Relaxed structures: Mg(OH)2 on HfNI

In the stack, the two sheets are strained by up to about 3% to share a cell.

The stack (H8Hf6I6Mg4N6O8), relaxed in r2SCAN+rVV10:
38
Lattice="6.3123 0 0 -3.1562 5.4666 0 0 0 27.4826" pbc="T T F"
I 4.208 0 6.973
I 1.052 1.822 6.973
I -2.104 3.644 6.973
Hf 0 0 9.179
Hf 3.156 1.822 9.179
Hf 0 3.645 9.18
N 2.104 0 9.59
N -1.052 1.822 9.589
N 2.104 3.644 9.59
N 0 0 11.33
N 3.156 1.822 11.33
N 0 3.644 11.331
Hf 2.104 0.001 11.739
Hf 5.26 1.821 11.738
Hf 2.104 3.644 11.739
I 1.048 1.826 13.944
I -2.097 3.643 13.933
I 1.05 5.464 13.949
H 1.893 1.077 16.505
H 5.047 1.085 16.501
H 0.309 3.813 16.498
H 3.459 3.816 16.512
O 1.89 1.079 17.465
O 5.046 1.085 17.461
O 0.309 3.815 17.458
O 3.461 3.816 17.472
Mg 0.311 0.171 18.49
Mg 3.468 0.17 18.49
Mg -1.267 2.904 18.49
Mg 1.889 2.904 18.49
O 0.31 1.992 19.514
O 3.466 1.991 19.514
O -1.268 4.724 19.515
O 1.887 4.725 19.514
H 0.31 1.992 20.474
H 3.466 1.992 20.474
H -1.268 4.725 20.475
H 1.887 4.726 20.474
